Relaxed surfaces of Ba5Bi3 (P63/mcm)

Miller indices refer to the conventional cell with roughly a = 10.3 Å, c = 8.0 Å. A slab's termination, or an adsorbate's site, needn't be the most stable one. Unless it was free, the lattice is the bulk crystal's, which may come from another functional.

A (20-21) slab (30 Ba and 18 Bi atoms, net moment 5.5 μB), relaxed in r2SCAN+rVV10 with the first 18 atoms held:
48
Lattice="10.1947 0 0 5.0974 17.9986 0 0 0 29.2304" pbc="T T F"
Bi 1.992 3.401 12.553
Bi 3.105 7.764 12.797
Ba 10.195 9.721 13.316
Ba 8.898 2.81 13.603
Bi 9.082 16.29 13.637
Ba 12.699 16.29 13.637
Ba 3.801 11.772 13.67
Ba 5.097 4.861 13.957
Bi 8.203 6.818 14.477
Bi 7.089 11.181 14.72
Ba 10.195 13.138 15.24
Ba 11.491 6.227 15.527
Ba 2.593 1.708 15.56
Bi 6.211 1.708 15.56
Ba 6.394 15.189 15.594
Ba 5.097 8.277 15.881
Bi 12.187 10.235 16.4
Bi 13.3 14.598 16.644
Ba 6.402 2.043 8.425
Bi 3.462 0.443 9.072
Ba 10.831 2.391 9.407
Ba 3.617 5.398 10.141
Ba 10.782 15.839 10.114
Bi 8.213 0.235 10.712
Bi 6.898 4.59 10.762
Ba 10.003 6.136 11.361
Ba 6.383 17.41 11.743
Ba 6.411 8.325 11.85
Bi 11.233 12.884 11.907
Ba 7.814 13.156 11.898
Ba 5.018 1.398 12.123
Ba 10.264 16.584 17.094
Ba 8.921 9.682 17.32
Bi 3.917 5.154 17.396
Ba 8.893 0.553 17.536
Ba 7.384 5.276 17.62
Ba 5.135 11.788 17.726
Bi 7.087 17.77 18.471
Bi 8.181 13.439 18.561
Ba 4.585 2.119 19.044
Bi 6.46 8.39 19.166
Ba 11.53 12.743 19.16
Ba 3.114 8.573 19.631
Ba 4.526 15.312 19.907
Bi 11.842 17.431 20.125
Ba 8.844 16.054 20.853
Bi 3.987 11.926 21.066
Ba 7.221 11.045 21.155

A (30-31) slab (40 Ba and 24 Bi atoms, net moment 7.3 μB), relaxed in r2SCAN+rVV10 with the first 22 atoms held:
64
Lattice="10.1947 0 0 5.0974 25.1287 0 0 0 26.8213" pbc="T T F"
Bi 7.089 11.067 11.819
Ba 8.898 2.625 11.997
Ba 5.097 4.705 12.033
Ba 10.195 13.081 12.033
Ba 6.394 15.162 12.069
Bi 8.203 6.719 12.247
Bi 9.082 23.293 12.722
Ba 12.699 23.293 12.722
Bi 3.105 14.739 13.197
Ba 1.297 6.296 13.375
Ba 5.097 8.376 13.411
Ba 10.195 16.752 13.411
Ba 13.996 18.833 13.447
Bi 12.187 10.39 13.624
Ba 2.593 1.836 14.099
Bi 6.211 1.836 14.099
Bi 7.089 18.41 14.575
Ba 8.898 9.967 14.752
Ba 5.097 12.047 14.788
Ba 10.195 20.424 14.788
Ba 6.394 22.504 14.824
Bi 8.203 14.061 15.002
Ba 9.443 1.808 7.789
Ba 3.658 4.516 8.082
Bi 7.113 21.667 8.432
Ba 8.216 13.024 8.552
Bi 11.462 12.455 8.815
Bi 6.93 3.884 9.052
Ba 14.145 20.988 9.101
Ba 10.1 5.592 9.346
Ba 6.508 7.859 9.447
Ba 10.254 22.169 9.438
Bi 13.111 24.383 9.506
Ba 12.239 15.916 9.775
Bi 8.9 16.006 10.105
Bi 3.159 7.321 10.325
Bi 1.932 2.708 10.534
Ba 10.406 9.445 10.485
Ba 5.187 1.003 10.639
Ba 6.304 24.103 10.712
Ba 3.785 11.439 10.791
Ba 7.888 19.403 11.009
Bi 11.53 19.528 11.272
Bi 3.762 5.601 15.549
Ba 7.405 5.726 15.812
Ba 11.507 13.69 16.031
Ba 8.988 1.025 16.11
Ba 10.105 24.126 16.182
Ba 4.886 15.683 16.337
Bi 13.36 22.421 16.288
Bi 12.133 17.808 16.497
Bi 6.392 9.122 16.716
Ba 3.054 9.213 17.046
Bi 2.181 0.746 17.315
Ba 5.038 2.959 17.383
Ba 8.784 17.269 17.374
Ba 5.193 19.537 17.476
Ba 1.147 4.141 17.72
Bi 8.362 21.244 17.769
Bi 3.83 12.674 18.007
Ba 7.076 12.104 18.27
Bi 8.179 3.462 18.39
Ba 11.634 20.613 18.739
Ba 5.849 23.321 19.032

A (30-31) slab (40 Ba and 24 Bi atoms, net moment 5.1 μB), relaxed in r2SCAN+rVV10 with the first 22 atoms held:
64
Lattice="10.1947 0 0 5.0974 25.1287 0 0 0 26.8213" pbc="T T F"
Bi 7.089 11.067 11.819
Ba 8.898 2.625 11.997
Ba 5.097 4.705 12.033
Ba 10.195 13.081 12.033
Ba 6.394 15.162 12.069
Bi 8.203 6.719 12.247
Bi 9.082 23.293 12.722
Ba 12.699 23.293 12.722
Bi 3.105 14.739 13.197
Ba 1.297 6.296 13.375
Ba 5.097 8.376 13.411
Ba 10.195 16.752 13.411
Ba 13.996 18.833 13.447
Bi 12.187 10.39 13.624
Ba 2.593 1.836 14.099
Bi 6.211 1.836 14.099
Bi 7.089 18.41 14.575
Ba 8.898 9.967 14.752
Ba 5.097 12.047 14.788
Ba 10.195 20.424 14.788
Ba 6.394 22.504 14.824
Bi 8.203 14.061 15.002
Ba 9.428 1.762 7.807
Ba 3.682 4.524 8.088
Bi 7.088 21.653 8.436
Ba 8.235 13.053 8.546
Bi 11.473 12.451 8.811
Bi 6.938 3.875 9.047
Ba 14.133 20.923 9.152
Ba 10.087 5.585 9.359
Ba 10.231 22.152 9.444
Ba 6.505 7.889 9.466
Bi 13.092 24.348 9.501
Ba 12.284 15.93 9.792
Bi 8.935 15.996 10.133
Bi 3.158 7.315 10.311
Bi 1.919 2.685 10.485
Ba 10.422 9.449 10.492
Ba 5.18 0.989 10.645
Ba 6.29 24.076 10.72
Ba 3.785 11.455 10.804
Ba 7.849 19.369 11.004
Bi 11.485 19.546 11.331
Bi 3.807 5.582 15.49
Ba 7.443 5.76 15.817
Ba 11.507 13.673 16.017
Ba 9.002 1.053 16.101
Ba 10.112 24.139 16.177
Ba 4.871 15.68 16.329
Bi 13.373 22.444 16.336
Bi 12.134 17.813 16.51
Bi 6.357 9.133 16.688
Ba 3.008 9.199 17.029
Bi 2.2 0.781 17.32
Ba 5.061 2.976 17.377
Ba 8.787 17.24 17.355
Ba 5.205 19.544 17.462
Ba 1.159 4.206 17.67
Bi 8.355 21.254 17.774
Bi 3.819 12.677 18.01
Ba 7.057 12.076 18.276
Bi 8.204 3.475 18.386
Ba 11.61 20.605 18.734
Ba 5.864 23.367 19.014

A (10-13) slab (50 Ba and 30 Bi atoms, net moment 7.4 μB), relaxed in r2SCAN+rVV10 with the first 30 atoms held:
80
Lattice="10.1947 0 0 5.0974 27.6232 0 0 0 29.1032" pbc="T T F"
Bi 13.3 23.758 12.43
Ba 5.097 2.822 12.495
Ba 7.69 9.022 12.704
Bi 11.308 9.022 12.704
Ba 5.097 15.223 12.913
Bi 8.203 21.909 12.978
Ba 3.801 6.869 13.342
Ba 11.491 20.754 13.32
Bi 7.089 5.714 13.684
Ba 10.195 12.401 13.749
Bi 3.984 18.601 13.957
Ba 7.602 18.601 13.957
Bi 1.992 3.865 14.231
Ba 10.195 24.801 14.166
Ba 8.898 2.71 14.573
Ba 11.491 16.448 14.595
Bi 8.203 15.293 14.937
Ba 5.097 21.979 15.002
Ba 2.593 0.557 15.211
Bi 6.211 0.557 15.211
Ba 10.195 6.757 15.42
Bi 3.105 13.444 15.484
Ba 6.394 12.289 15.826
Ba 13.996 26.027 15.848
Bi 7.089 24.871 16.19
Ba 5.097 3.935 16.255
Ba 2.504 10.135 16.464
Bi 9.082 10.135 16.464
Ba 5.097 16.336 16.673
Bi 12.187 23.023 16.738
Ba 9.8 4.409 7.766
Bi 3.368 10.969 8.273
Ba 5.265 1.784 8.526
Ba 6.532 10.006 8.541
Bi 9.062 7.645 8.948
Ba 4.701 14.061 8.96
Ba 2.37 7.869 9.193
Bi 11.836 20.593 9.54
Bi 2.991 4.349 9.602
Ba 10.481 11.261 9.742
Ba 6.323 5.723 9.865
Ba 8.605 19.804 9.873
Bi 6.148 17.339 10.188
Ba 10.455 23.597 10.19
Bi 8.194 2.68 10.431
Ba 12.856 17.57 10.59
Ba 4.803 20.921 10.835
Ba 1.338 1.657 11.105
Bi 9.203 27.059 11.142
Bi 7.183 12.298 11.209
Bi 12.146 14.191 11.233
Ba 8.844 15.399 11.171
Ba 10.183 5.582 11.656
Ba 12.67 27.144 11.874
Ba 3.843 11.185 12.062
Ba 6.48 24.856 12.231
Ba 8.88 21.842 16.804
Ba 6.424 7.921 17.078
Ba 12.907 19.597 17.378
Ba 10.179 13.535 17.619
Bi 6.244 19.798 17.624
Bi 3.09 6.791 17.667
Bi 8.246 4.881 17.847
Ba 1.368 3.778 18.143
Bi 11.971 16.507 18.288
Ba 8.615 17.238 18.338
Ba 10.479 25.764 18.361
Ba 7.544 1.54 18.599
Bi 4.06 1.75 18.89
Bi 6.881 14.177 18.92
Ba 4.936 23.099 18.914
Ba 6.691 26.951 19.291
Ba 9.975 7.833 19.366
Ba 3.543 13.792 19.545
Bi 13.672 26.125 19.568
Bi 11.611 11.087 19.848
Ba 5.45 5.082 20.146
Ba 8.135 11.346 20.317
Bi 6.776 8.251 20.635
Ba 3.512 8.718 20.886

A (21-32) slab (50 Ba and 30 Bi atoms, net moment 6 μB), relaxed in r2SCAN+rVV10 with the first 32 atoms held:
80
Lattice="12.8621 0 0 3.299 21.595 0 0 0 29.0614" pbc="T T F"
Ba 8.081 8.391 12.413
Bi 6.073 18.578 12.428
Ba 9.73 19.189 12.413
Bi 6.118 1.285 12.544
Ba 8.248 4.065 12.592
Ba 12.288 9.401 12.636
Bi 13.387 18.969 12.983
Ba 8.87 12.571 13.238
Ba 2.509 12.602 13.282
Bi 10.855 6.204 13.538
Ba 11.953 15.773 13.884
Ba 15.993 21.108 13.929
Bi 1.963 2.293 13.976
Ba 1.65 5.985 14.107
Bi 5.306 6.595 14.093
Ba 3.299 16.782 14.107
Bi 2.033 9.57 14.969
Ba 5.69 10.18 14.954
Ba 7.339 20.978 14.954
Bi 5.377 13.872 15.086
Ba 7.507 16.652 15.133
Ba 8.248 0.392 15.177
Bi 9.346 9.961 15.524
Ba 4.83 3.563 15.779
Ba 11.331 3.594 15.824
Bi 10.114 18.791 16.079
Ba 7.913 6.764 16.426
Ba 11.953 12.1 16.47
Bi 14.083 14.88 16.517
Ba 12.121 7.774 16.648
Ba 13.77 18.571 16.648
Bi 4.565 19.182 16.634
Bi 5.524 15.436 8.138
Ba 7.083 9.154 8.578
Ba 8.054 17.591 8.727
Ba 6.907 2.532 8.782
Ba 3.45 12.943 8.947
Ba 8.202 13.236 8.858
Bi 10.016 20.354 9.057
Bi 10.035 3.136 9.413
Ba 10.738 6.541 9.696
Ba 12.218 17.399 9.801
Bi 6.836 6.128 9.891
Ba 3.693 17.989 9.852
Bi 10.013 10.27 9.996
Ba 12.109 13.049 10.3
Bi 1.324 6.363 10.642
Ba 6.798 21.546 10.684
Ba 9.433 0.111 10.831
Bi 5.835 11.419 11.138
Bi 14.783 15.252 11.111
Bi 9.525 15.536 11.315
Ba 12.604 3.4 11.522
Ba 4.212 4.448 11.5
Ba 3.728 8.597 11.478
Ba 5.889 14.993 11.649
Ba 1.45 1.172 17.413
Ba 7.597 12.765 17.539
Ba 3.611 7.568 17.583
Ba 3.127 11.717 17.561
Bi 10.676 0.629 17.746
Bi 1.504 4.746 17.923
Bi 5.419 0.913 17.951
Ba 10.768 16.054 18.231
Bi 6.015 9.803 18.419
Ba 3.84 16.214 18.377
Ba 8.093 3.116 18.762
Bi 10.189 5.895 19.065
Bi 13.365 10.037 19.17
Ba 6.945 19.771 19.21
Ba 11.283 20.361 19.26
Ba 9.463 9.624 19.365
Bi 10.166 13.029 19.648
Bi 13.484 17.406 20.005
Ba 3.89 3.222 20.115
Ba 12 2.929 20.204
Ba 13.294 13.633 20.279
Ba 15.447 20.17 20.334
Ba 13.118 7.011 20.483
Bi 1.815 0.729 20.923
